Relaxed point defects in Si11AsGe (Cm)

Each is one defect in a periodic cell, named by the atoms that it adds and removes. Nearby atoms may have rearranged, and its site needn't be the most stable one. Unless it was free, the lattice is the bulk crystal's, which may come from another functional.

P in place of one Si atom (As6Ge6PSi65, charge +1), loosely relaxed in r2SCAN:
78
Lattice="-9.39 -7.7194 0.0003 9.39 -7.7194 -0.0003 -6.2828 0 11.1328" pbc="T T T"
As -6.391 -9.445 0.826
As -6.388 -5.99 0.817
Si -4 -9.648 0.975
Si 3.121 -9.631 0.982
Ge 5.527 -9.649 0.986
Si -3.995 -5.796 0.971
Si 3.126 -5.806 0.981
Ge 5.533 -5.783 0.98
P -10.123 -7.713 2.034
Ge -0.781 -11.6 2.07
Si -3.164 -11.516 2.105
Si -3.186 -7.719 2.081
Si -0.814 -7.718 2.078
Si 6.407 -7.712 2.11
Si -3.167 -3.916 2.101
Ge -0.78 -3.835 2.07
Si -0.069 -13.592 3.216
Ge -7.055 -9.656 3.186
Si -0.002 -9.623 3.217
Si 2.353 -9.642 3.209
Ge -7.058 -5.788 3.181
Si 0.001 -5.806 3.214
Si 2.357 -5.798 3.209
Si -0.064 -1.831 3.21
Si -6.276 -11.603 4.345
Si -3.932 -11.56 4.322
Si -6.236 -7.717 4.331
Si -3.899 -7.722 4.331
Si -3.928 -3.883 4.317
Si -6.274 -3.832 4.337
Si 3.078 -7.717 4.355
As 5.491 -7.725 4.35
Si -0.775 -9.653 5.44
Si -0.774 -5.784 5.44
Si -0.764 -1.922 5.445
Si -0.773 -13.511 5.451
Si -3.12 -13.445 5.48
Si -3.127 -9.645 5.458
Si -3.126 -5.79 5.458
Si -3.112 -1.996 5.475
Si -7.045 -7.721 6.542
Si -0.001 -7.715 6.546
Si -7.039 -11.578 6.567
Si -0.001 -11.573 6.562
Si -9.4 -7.712 6.569
Si 2.354 -7.722 6.605
Si -7.039 -3.871 6.56
Si 0.003 -3.856 6.558
Si -6.278 -13.486 7.708
Si -3.918 -13.527 7.687
Si -6.268 -9.635 7.667
Si -3.91 -9.649 7.685
Si -6.264 -5.802 7.667
Si -3.905 -5.794 7.684
Si -6.269 -1.952 7.698
Si -3.913 -1.921 7.68
Si -3.122 -11.577 8.799
Si -0.769 -11.576 8.786
Si -10.235 -7.723 8.763
Si -3.101 -7.719 8.797
Si -0.73 -7.721 8.786
Si -3.122 -3.859 8.801
Si -0.771 -3.87 8.783
As -12.631 -7.726 8.96
Si 0.088 -9.656 9.861
Si -9.443 -9.639 9.896
Si -7.078 -9.639 9.881
Si -9.437 -5.803 9.893
Si -7.074 -5.803 9.882
Si 0.095 -5.782 9.855
As -6.908 -13.715 10.009
As -6.911 -1.734 10.001
Si -6.274 -11.581 10.934
Si -6.275 -3.852 10.932
Si -3.911 -11.586 11.025
Si -6.29 -7.718 10.997
Si -3.941 -7.722 11
Si -3.912 -3.859 11.027
